Relaxed structures from a DFT study of a regular As-As bond near the interface of Al2O3 on As-terminated In0.5Ga0.5As(001)

They can include metastable forms and reference structures, such as a clean host or a free molecule. Learned potentials proposed many of the starting structures, and made any amorphous part.

A reaction's end (Al58As56Ga24H6In24O82), relaxed in r2SCAN:
250
Lattice="11.849 0 0 0 11.7451 0 -0.5169 -0.4714 31.2563" pbc="T T T"
As 8.039 2.142 0.126
As 4.163 4.674 0.197
As 0.648 6.454 0.327
As 7.749 7.078 0.324
As 1 0.78 0.396
As 10.632 4.775 0.362
H 5.266 5.696 0.398
As 3.495 9.292 0.642
As 10.962 10.899 0.568
H 8.699 8.188 0.752
In 5.798 2.867 1.604
In 5.811 8.527 1.591
Ga 8.797 0.194 1.665
In -0.03 8.581 1.748
In 11.707 2.856 1.755
Ga 2.603 5.736 1.809
Ga 2.739 11.307 1.782
Ga 8.953 5.678 1.939
As 4.159 1.282 2.992
As 7.445 10.181 2.957
As 7.384 4.247 3.223
As 4.172 7.134 3.215
As 10.131 1.434 3.303
As 1.494 4.161 3.31
As 10.142 7.301 3.338
As 1.417 10.018 3.404
In 5.821 11.602 4.499
Ga 2.906 2.716 4.67
Ga 8.699 2.814 4.748
In 5.749 5.687 4.705
In 11.734 5.73 4.709
Ga 8.718 8.767 4.655
In 11.667 11.582 4.742
Ga 2.891 8.6 4.751
As 1.491 1.301 6.135
As 7.338 1.287 6.124
As 7.35 7.248 6.096
As 4.255 10.165 6.097
As 4.207 4.18 6.18
As 10.091 4.294 6.165
As 1.485 7.165 6.192
As 10.062 10.14 6.197
In 11.721 2.794 7.588
Ga 2.822 5.674 7.613
Ga 8.715 5.786 7.591
In 11.701 8.645 7.63
In 5.788 8.687 7.625
Ga 2.855 11.581 7.598
Ga 8.709 11.61 7.623
In 5.797 2.745 7.665
As 10.102 1.328 9.042
As 4.177 7.17 9.041
As 4.182 1.289 9.118
As 1.446 4.254 9.084
As 7.37 4.298 9.07
As 10.072 7.208 9.101
As 1.469 10.131 9.067
As 7.372 10.156 9.106
In -0.147 -0.134 10.524
Ga 2.812 2.791 10.542
Ga 8.759 2.819 10.495
In 11.653 5.694 10.545
Ga 2.81 8.611 10.516
In 5.795 -0.147 10.616
In 5.737 5.73 10.563
Ga 8.727 8.701 10.577
As 1.411 1.376 11.991
As 7.403 1.413 12.003
As 4.158 4.239 12.048
As 10.099 4.199 12.037
As 1.399 7.167 11.98
As 7.33 7.218 12.008
As 4.206 10.038 11.981
As 10.118 10.173 12.029
Ga 2.819 -0.167 13.291
Ga 8.682 5.701 13.397
Ga 8.792 -0.013 13.467
In 5.827 2.841 13.55
Ga 2.698 5.67 13.468
In -0.158 8.647 13.486
In -0.147 2.788 13.598
In 5.772 8.635 13.593
As 4.164 1.244 14.768
As 1.444 10.246 14.794
As 4.019 7.119 14.92
As 9.994 7.141 14.851
As 7.436 10.278 14.87
As 10.137 1.349 15.14
As 1.408 4.252 15.125
As 7.339 4.425 15.051
Ga 8.8 8.781 16.291
Ga 2.864 8.868 16.259
In 5.649 -0.197 16.355
Ga 2.802 2.517 16.389
Ga 8.711 2.94 16.471
In 11.546 5.794 16.471
In -0.079 -0.235 16.584
In 5.528 5.73 16.563
As 0.765 7.988 17.493
As 6.599 7.982 17.5
As 2.131 0.566 17.747
As 4.564 3.536 17.729
H 8.43 0.34 17.753
As 7.322 1.379 17.771
As 4.678 9.61 17.844
As 10.645 9.474 17.901
As 9.991 4.548 18.236
H 1.081 7.701 18.947
Al 2.999 3.977 19.407
O 1.402 4.704 19.737
O 9.63 -0.216 19.78
O 6.875 5.926 19.814
O -0.012 2.014 19.888
Al -0.169 3.802 19.867
Al 6.907 7.864 19.904
Al 1.549 1.082 20.022
Al 8.636 5.746 19.955
Al 7.445 1.782 20.204
O 6.929 9.638 20.18
O 4.518 0.369 20.309
Al 10.393 1.144 20.444
O 8.756 7.525 20.41
O 9.108 2.395 20.509
O 2.736 2.5 20.54
O 3.812 5.198 20.512
Al 8.323 10.688 20.49
Al 5.622 10.845 20.631
O 6.066 2.807 20.717
Al 4.462 1.981 20.756
Al 5.458 5.765 20.846
O 7.131 0.189 20.946
Al 2.128 5.868 21.024
O 5.437 7.534 21.087
O 1.049 -0.093 21.215
O 2.602 7.549 21.396
O 11.18 3.842 21.616
O 8.741 4.955 21.559
O 0.381 6.37 21.626
Al 9.767 8.278 21.732
O -0.354 8.875 21.827
O 9.103 9.938 21.906
Al 4.113 8.34 22.003
O 4.715 10.057 22.008
Al 9.324 3.341 22.061
O 10.457 0.919 22.261
Al 0.623 10.398 22.298
O 6.213 5.129 22.367
Al 1.038 7.855 22.393
O 4.368 2.672 22.487
Al 6.155 3.32 22.479
O 2.051 4.822 22.501
O 7.778 2.522 22.649
Al 0.24 4.963 22.666
Al 2.73 3.271 22.838
Al 7.88 5.84 22.863
O 9.107 7.173 22.996
O 1.903 9.427 22.993
Al 9.768 11.126 23.022
Al 11.394 2.017 23.343
O 1.228 2.523 23.309
Al 4.779 10.999 23.575
O 5.877 0.775 23.728
O 10.088 3.133 23.729
O 4.035 7.743 23.709
O 11.352 10.763 23.713
O 8.466 -0.069 24.025
Al 7.489 1.422 24.004
O 3.522 0.547 24.13
O 1.147 7.393 24.131
O 6.046 3.23 24.309
O 8.262 4.818 24.296
O -0.308 5.166 24.34
O 6.11 10.011 24.349
Al 4.637 1.966 24.449
O 6.97 6.856 24.422
Al 2.528 8.621 24.552
O 3.19 3.29 24.656
Al 8.721 7.513 24.735
Al 5.252 7.176 24.837
O 8.99 9.196 24.759
O 3.732 9.993 24.834
O -0.018 1.39 24.951
Al 9.923 4.557 24.997
Al 6.603 4.783 25.044
Al 7.73 10.31 24.971
Al 1.507 2.373 25.243
Al -0.157 -0.302 25.305
O 4.948 5.485 25.281
Al 0.72 6.205 25.392
Al 2.993 -0.287 25.67
O 7.904 1.701 25.75
O 9.757 6.523 25.774
Al 3.491 4.611 25.852
O 1.322 10.727 25.889
O 2.362 5.897 25.986
Al 5.296 9.88 25.983
O 2.436 1.284 26.33
O 4.943 1.969 26.259
O 0.981 3.608 26.322
O 5.209 8.129 26.324
O 2.194 8.408 26.315
O 10.316 0.062 26.392
O 9.843 3.503 26.435
Al 9.544 1.715 26.528
O 7.023 10.235 26.595
Al 6.567 2.429 26.672
O 6.781 4.195 26.686
O 4.353 11.109 26.89
O 0.212 6.683 27.102
O 11.158 9.233 27.127
Al 10.33 7.602 27.197
Al 1.104 9.516 27.3
Al 3.524 2.017 27.537
O 3.497 3.827 27.481
Al 2.151 6.974 27.519
O 8.662 8.289 27.558
Al 10.595 10.792 27.848
Al 1.079 3.626 28.047
Al 5.162 7.663 28.051
Al 7.735 9.85 28.203
O 9.392 1.898 28.31
O 6.912 2.067 28.334
Al 9.664 3.707 28.275
Al 6.779 4.914 28.304
O 3.833 6.533 28.265
O 6.593 6.665 28.327
O 0.408 11.085 28.378
O 9.038 11.038 28.592
Al 4.771 11.231 28.639
O 1.8 2.088 28.704
O 11.318 4.166 28.657
O 8.461 4.916 28.705
O 1.715 5.276 28.697
O 1.771 8.466 28.665
O 4.674 9.191 28.812
O 4.47 1.356 28.913
O 10.226 6.867 28.872
O 6.563 11.202 28.92
Al 3.627 4.885 28.98
Al -0.11 5.883 29.04
Al 8.341 7.099 28.968
Al 7.956 0.742 29.05
O 5.448 4.147 29.183
O 2.956 11.072 29.233
Al 1.498 0.404 29.3
Al 5.72 2.401 29.62
O 7.687 8.758 29.64
Al 3.039 9.305 29.603
H 7.152 8.896 30.426
H 10.216 10.081 30.377

A reaction's end (Al58As56Ga24H6In24O82), relaxed in r2SCAN:
250
Lattice="11.849 0 0 0 11.7451 0 -0.5169 -0.4714 31.2563" pbc="T T T"
As 1.019 0.657 0.24
As 7.982 1.997 0.212
As 4.162 4.629 0.186
As 10.707 4.698 0.442
H 5.25 5.668 0.403
As 8.319 7.566 0.363
As 0.72 6.373 0.536
As 3.599 9.32 0.586
As 9.754 9.602 0.713
In 0.028 2.64 1.605
In 5.864 8.605 1.631
Ga 2.753 11.399 1.612
In 5.807 2.849 1.652
Ga 8.588 11.668 1.731
Ga 2.672 5.59 1.929
In -0.032 8.488 1.939
Ga 9.14 5.749 1.983
As 4.184 1.245 3.024
As 10.13 1.299 3.13
As 7.427 4.319 3.151
As 4.219 7.098 3.2
As 7.332 10.1 3.228
As 1.467 4.019 3.343
As 1.489 10.066 3.317
As 10.221 7.208 3.571
Ga 8.743 2.743 4.608
Ga 2.918 2.644 4.704
In 5.77 5.651 4.719
Ga 2.875 8.575 4.705
In 11.654 11.537 4.678
In 5.724 11.594 4.652
In -0.058 5.561 4.837
Ga 8.715 8.679 4.8
As 1.478 1.22 6.144
As 7.375 1.289 6.109
As 4.225 4.138 6.19
As 10.07 4.15 6.188
As 1.52 7.124 6.199
As 7.337 7.163 6.185
As 4.193 10.089 6.163
As 10.102 10.115 6.226
In -0.117 2.704 7.62
Ga 2.853 5.639 7.631
Ga 8.722 5.686 7.623
In -0.127 8.592 7.644
Ga 2.814 11.519 7.644
Ga 8.727 11.594 7.625
In 5.819 2.706 7.674
In 5.774 8.641 7.674
As 4.185 1.244 9.118
As 10.107 1.274 9.09
As 1.453 4.211 9.084
As 7.372 4.238 9.118
As 4.179 7.123 9.093
As 10.083 7.145 9.102
As 1.456 10.071 9.122
As 7.381 10.131 9.107
Ga 2.818 2.749 10.545
Ga 8.765 2.769 10.536
In 11.665 5.647 10.56
In 5.744 5.683 10.602
Ga 2.81 8.565 10.563
Ga 8.733 8.656 10.573
In -0.152 11.556 10.57
In 5.795 11.559 10.626
As 1.417 1.34 12.005
As 7.399 1.367 12.031
As 1.395 7.122 12.015
As 7.338 7.186 12.023
As 4.211 10.004 12.009
As 4.152 4.192 12.069
As 10.107 4.162 12.063
As 10.107 10.119 12.056
Ga 2.821 -0.197 13.315
Ga 8.687 5.671 13.415
Ga 8.79 -0.056 13.49
Ga 2.698 5.625 13.492
In -0.159 8.611 13.516
In -0.139 2.746 13.618
In 5.824 2.801 13.57
In 5.781 8.599 13.616
As 4.158 1.216 14.798
As 1.44 10.221 14.82
As 4.024 7.075 14.938
As 9.99 7.109 14.875
As 7.436 10.246 14.897
As 7.335 4.391 15.063
As 10.141 1.31 15.158
As 1.406 4.215 15.152
Ga 2.863 8.828 16.264
Ga 8.802 8.752 16.316
In 5.645 -0.229 16.376
Ga 2.795 2.488 16.417
Ga 8.709 2.907 16.476
In 11.54 5.76 16.49
In 5.534 5.691 16.592
In -0.078 11.483 16.625
As 0.768 7.95 17.504
As 6.591 7.959 17.499
H 8.429 0.313 17.76
As 2.124 0.559 17.793
As 7.322 1.351 17.777
As 4.555 3.496 17.775
As 10.652 9.436 17.932
As 4.664 9.577 17.852
As 9.965 4.521 18.239
H 1.096 7.666 18.956
Al 2.984 3.983 19.43
O 9.625 -0.227 19.749
O 1.383 4.698 19.736
O 6.854 5.924 19.818
O -0.024 2.003 19.948
Al -0.192 3.786 19.864
Al 6.901 7.879 19.895
Al 8.608 5.734 19.956
Al 1.546 1.098 20.064
Al 7.461 1.774 20.203
O 6.935 9.657 20.161
O 4.539 0.397 20.297
O 8.751 7.511 20.388
Al 10.399 1.079 20.511
O 9.126 2.364 20.526
O 3.798 5.203 20.537
Al 8.336 10.697 20.509
O 2.72 2.524 20.625
Al 5.642 10.872 20.634
Al 4.485 2.013 20.736
O 6.098 2.827 20.705
Al 5.449 5.786 20.866
O 7.142 0.197 20.969
Al 2.107 5.879 21.022
O 5.432 7.558 21.067
O 1.084 -0.067 21.262
O 2.609 7.564 21.365
O 11.132 3.903 21.593
O 8.719 4.982 21.582
O 0.367 6.427 21.588
Al 9.823 8.272 21.648
O -0.333 8.935 21.809
O 9.098 9.893 21.887
Al 9.321 3.356 22.026
Al 4.112 8.377 21.971
O 4.745 10.082 22.011
O 10.461 0.785 22.296
Al 1.06 7.908 22.344
Al 0.614 10.448 22.347
O 6.218 5.166 22.392
O 4.388 2.709 22.472
Al 6.165 3.357 22.457
O 1.973 4.803 22.484
Al 0.175 5.03 22.632
O 7.786 2.576 22.657
Al 2.688 3.234 22.744
Al 7.904 5.928 22.892
O 9.259 7.188 22.971
O 1.928 9.46 22.972
Al 9.697 10.855 23.241
Al 11.377 1.892 23.343
O 1.209 2.456 23.303
Al 4.794 11.029 23.575
O 5.874 0.804 23.716
O 10.088 3.067 23.691
O 4.062 7.767 23.667
O 11.382 10.742 23.808
Al 7.462 1.494 24.022
O 8.458 0.029 24.075
O 3.523 0.567 24.093
O 1.183 7.402 24.059
O 7.058 7.073 24.228
O 6.081 3.211 24.299
O 11.433 5.236 24.313
Al 4.624 1.995 24.424
O 8.285 4.894 24.354
O 6.133 10.088 24.4
Al 2.556 8.637 24.521
O 9.053 9.431 24.532
O 3.189 3.332 24.601
Al 8.808 7.705 24.629
Al 5.343 7.215 24.727
O 3.753 10.01 24.813
Al 9.934 4.387 24.911
O -0.072 1.415 25.009
Al 7.724 10.426 25.031
Al 6.631 4.709 25.057
Al 1.49 2.407 25.201
O 5.039 5.523 25.209
Al 0.72 6.245 25.317
Al -0.168 -0.277 25.39
Al 3.002 -0.256 25.631
O 7.861 1.715 25.818
Al 3.526 4.68 25.764
O 2.376 5.94 25.911
O 9.623 6.921 25.92
O 1.343 10.779 25.898
Al 5.304 9.857 25.994
O 2.447 1.334 26.265
O 4.938 2.021 26.253
O 0.936 3.661 26.253
O 5.247 8.092 26.262
O 2.23 8.485 26.285
O 9.832 3.501 26.439
O 10.278 0.057 26.47
Al 9.521 1.701 26.549
O 7.12 10.053 26.641
O 6.785 4.208 26.713
Al 6.54 2.438 26.772
O 4.397 11.158 26.824
O 0.253 6.828 26.926
O 11.151 9.322 27.235
Al 10.444 7.657 27.325
Al 1.12 9.593 27.302
O 3.492 3.92 27.406
Al 2.094 7.043 27.442
Al 3.475 2.122 27.489
Al 1.068 3.654 27.974
Al 5.168 7.605 27.974
Al 10.618 10.871 27.996
O 3.784 6.554 28.206
O 8.753 8.367 28.192
O 9.364 1.921 28.324
Al 9.676 3.707 28.284
Al 6.753 4.931 28.321
Al 7.746 9.905 28.333
O 6.613 6.683 28.419
O 0.47 11.196 28.354
Al 4.758 -0.292 28.539
O 6.922 2.266 28.465
O 1.856 2.164 28.613
O 1.784 8.53 28.638
O 6.542 -0.317 28.701
O 11.334 4.069 28.711
O 8.467 4.941 28.745
O 1.664 5.283 28.706
O 4.691 9.153 28.733
O 9.043 11.088 28.758
O 4.452 1.492 28.862
Al 3.587 4.927 28.945
O 10.424 6.702 28.898
Al 7.945 0.841 29.098
Al 8.573 6.818 29.112
O 5.391 4.241 29.198
O 3.034 11.128 29.16
Al 1.567 0.499 29.335
Al -0.049 5.685 29.382
Al 3.074 9.358 29.544
Al 5.65 2.501 29.709
H 5.885 9.336 29.674
O 6.873 9.34 29.872
H 7.059 8.494 30.355
H 9.64 9.318 30.528

A reaction's end (Al58As56Ga24H6In24O82), relaxed in r2SCAN:
250
Lattice="11.849 0 0 0 11.7451 0 -0.5169 -0.4714 31.2563" pbc="T T T"
As 7.977 2.175 0.175
As 4.08 4.622 0.18
As 7.818 7.109 0.211
As 1.026 0.738 0.294
As 10.665 4.749 0.398
H 5.154 5.673 0.388
As 0.672 6.43 0.45
As 9.953 10.396 0.363
As 3.539 9.335 0.629
In 5.843 8.57 1.526
In 0.019 2.756 1.608
In 5.73 2.905 1.652
In 11.664 8.574 1.728
Ga 2.727 11.414 1.654
Ga 8.65 0.249 1.805
Ga 2.623 5.685 1.891
Ga 8.981 5.723 1.902
As 4.136 1.286 3.026
As 7.36 10.182 3.037
As 10.163 1.491 3.239
As 7.365 4.309 3.19
As 4.191 7.151 3.18
As 1.444 4.126 3.335
As 1.362 10.072 3.251
As 10.093 7.298 3.381
In 5.738 11.602 4.561
Ga 2.874 2.708 4.692
Ga 8.689 2.832 4.693
In 5.721 5.7 4.713
In 11.697 5.704 4.721
Ga 2.803 8.612 4.654
Ga 8.671 8.771 4.698
In 11.627 11.582 4.682
As 1.444 1.278 6.128
As 7.329 1.302 6.098
As 7.311 7.246 6.124
As 4.154 10.142 6.085
As 4.184 4.184 6.183
As 10.046 4.283 6.171
As 1.458 7.172 6.159
As 10.049 10.154 6.19
In 11.688 2.782 7.583
Ga 2.794 5.683 7.601
Ga 8.682 5.779 7.606
In 11.679 8.644 7.618
In 5.724 8.693 7.619
Ga 2.799 11.57 7.605
Ga 8.686 11.623 7.613
In 5.781 2.74 7.655
As 4.14 7.167 9.05
As 4.156 1.282 9.104
As 10.075 1.325 9.05
As 1.416 4.254 9.07
As 7.341 4.289 9.081
As 10.052 7.206 9.096
As 1.431 10.12 9.082
As 7.336 10.161 9.086
In 11.67 -0.14 10.535
Ga 2.787 2.786 10.529
Ga 8.733 2.813 10.507
In 11.629 5.69 10.546
Ga 2.778 8.607 10.531
In 5.766 -0.149 10.612
In 5.706 5.724 10.567
Ga 8.694 8.7 10.564
As 1.391 1.371 11.989
As 7.378 1.403 12.01
As 4.13 4.226 12.048
As 10.079 4.193 12.044
As 1.372 7.159 11.994
As 7.307 7.212 12.004
As 4.183 10.034 11.988
As 10.085 10.162 12.032
Ga 2.797 -0.169 13.3
Ga 8.66 5.697 13.401
Ga 8.768 -0.024 13.475
Ga 2.677 5.657 13.473
In -0.185 8.645 13.497
In -0.164 2.777 13.603
In 5.802 2.832 13.554
In 5.754 8.627 13.597
As 4.144 1.236 14.784
As 1.425 10.242 14.808
As 4.009 7.097 14.924
As 9.972 7.131 14.861
As 7.416 10.268 14.881
As 10.127 1.331 15.146
As 1.391 4.24 15.135
As 7.322 4.409 15.056
Ga 2.853 8.848 16.253
Ga 8.785 8.773 16.303
In 5.628 -0.213 16.372
Ga 2.786 2.513 16.406
Ga 8.698 2.919 16.473
In 11.524 5.778 16.478
In -0.089 -0.245 16.614
In 5.521 5.713 16.577
As 0.758 7.966 17.492
As 6.583 7.971 17.503
H 8.428 0.314 17.748
As 2.119 0.577 17.781
As 7.321 1.352 17.779
As 4.557 3.514 17.755
As 4.655 9.587 17.849
As 10.64 9.451 17.917
As 9.98 4.514 18.242
H 1.085 7.673 18.943
Al 3.003 3.973 19.434
O 9.63 -0.242 19.757
O 1.4 4.686 19.75
O 6.867 5.916 19.822
Al -0.175 3.773 19.871
Al 6.911 7.866 19.902
O -0.008 1.988 19.965
Al 8.622 5.721 19.961
Al 1.563 1.082 20.069
Al 7.477 1.756 20.208
O 6.945 9.642 20.183
O 4.549 0.363 20.321
O 8.768 7.496 20.392
Al 10.413 1.059 20.52
O 9.143 2.347 20.531
O 3.815 5.189 20.547
Al 8.351 10.678 20.529
O 2.747 2.51 20.622
O 6.106 2.802 20.714
Al 5.662 10.855 20.678
Al 4.499 1.98 20.756
Al 5.465 5.771 20.875
O 7.161 0.183 20.988
Al 2.124 5.868 21.035
O 5.447 7.541 21.086
O 1.117 -0.094 21.264
O 2.626 7.548 21.395
O 11.148 3.896 21.599
O 8.733 4.966 21.587
O 0.384 6.408 21.612
Al 9.84 8.246 21.656
O -0.314 8.908 21.819
O 9.114 9.864 21.903
Al 9.342 3.341 22.028
Al 4.132 8.352 22.006
O 4.777 10.054 22.057
O 10.491 0.755 22.298
Al 0.634 10.423 22.349
O 6.233 5.143 22.399
Al 1.075 7.884 22.38
O 4.403 2.681 22.487
Al 6.181 3.334 22.467
O 2.004 4.803 22.502
O 7.805 2.559 22.661
Al 2.713 3.232 22.747
Al 0.201 5.007 22.652
Al 7.916 5.903 22.902
O 9.255 7.176 22.986
O 1.94 9.437 23.005
Al 11.413 1.87 23.327
O 1.233 2.461 23.279
Al 9.708 10.803 23.272
Al 4.824 10.995 23.623
O 5.895 0.783 23.711
O 10.115 3.034 23.688
O 4.076 7.742 23.703
O 11.4 10.697 23.814
Al 7.492 1.455 24.007
O 8.479 -0.007 24.09
O 3.548 0.527 24.128
O 1.188 7.378 24.099
O 6.092 3.193 24.309
O -0.403 5.214 24.333
O 7.06 7.031 24.26
Al 4.639 1.965 24.424
O 8.305 4.865 24.358
O 6.167 10.086 24.474
O 3.205 3.301 24.609
Al 8.802 7.684 24.646
Al 2.569 8.614 24.557
O 9.057 9.409 24.576
Al 5.348 7.192 24.777
Al 9.952 4.346 24.907
O 3.778 9.976 24.864
O 0.007 1.375 24.971
Al 6.645 4.695 25.065
Al 7.756 10.426 25.118
Al 1.533 2.376 25.198
O 5.045 5.494 25.242
Al -0.116 -0.299 25.372
Al 0.729 6.212 25.359
Al 3.033 -0.292 25.677
O 7.888 1.688 25.798
Al 3.535 4.635 25.79
O 2.388 5.902 25.944
O 9.616 6.912 25.942
O 1.365 10.736 25.935
Al 5.345 9.843 26.064
O 4.942 1.98 26.248
O 2.462 1.296 26.289
O 0.963 3.623 26.253
O 5.273 8.078 26.306
O 2.228 8.434 26.317
O 10.331 0.066 26.438
O 9.855 3.475 26.436
Al 9.527 1.687 26.569
Al 6.55 2.396 26.723
O 6.799 4.159 26.714
O 7.139 10.097 26.742
O 4.424 11.13 26.89
O 0.247 6.76 26.996
O 11.15 9.282 27.244
Al 10.418 7.633 27.348
Al 1.131 9.542 27.335
O 3.497 3.856 27.427
Al 3.51 2.042 27.52
Al 2.128 6.991 27.48
Al 10.635 10.859 27.943
Al 1.105 3.615 27.975
Al 5.193 7.616 28.032
O 3.827 6.526 28.243
O 8.695 8.355 28.243
O 9.375 1.933 28.34
Al 9.699 3.705 28.284
Al 6.75 4.894 28.313
O 6.895 2.098 28.394
O 6.627 6.644 28.383
O 0.465 11.145 28.389
Al 7.776 9.893 28.49
O 1.866 2.114 28.636
O 9.06 11.148 28.646
Al 4.775 11.272 28.642
O 11.362 4.074 28.681
O 8.46 4.901 28.728
O 1.7 5.264 28.689
O 1.798 8.469 28.668
O 4.741 9.163 28.78
O 4.465 1.376 28.898
O 10.361 6.691 28.908
Al 3.608 4.883 28.952
O 6.555 11.239 28.98
Al 7.97 0.821 29.118
Al 8.496 6.792 29.123
O 5.406 4.149 29.179
O 3.006 11.056 29.203
Al -0.037 5.718 29.272
Al 1.568 0.452 29.351
Al 3.095 9.291 29.58
Al 5.675 2.414 29.674
O 7.871 9.535 30.463
H 10.217 10.629 30.554
H 7.139 10.032 30.858
H 6.483 5.451 31.008
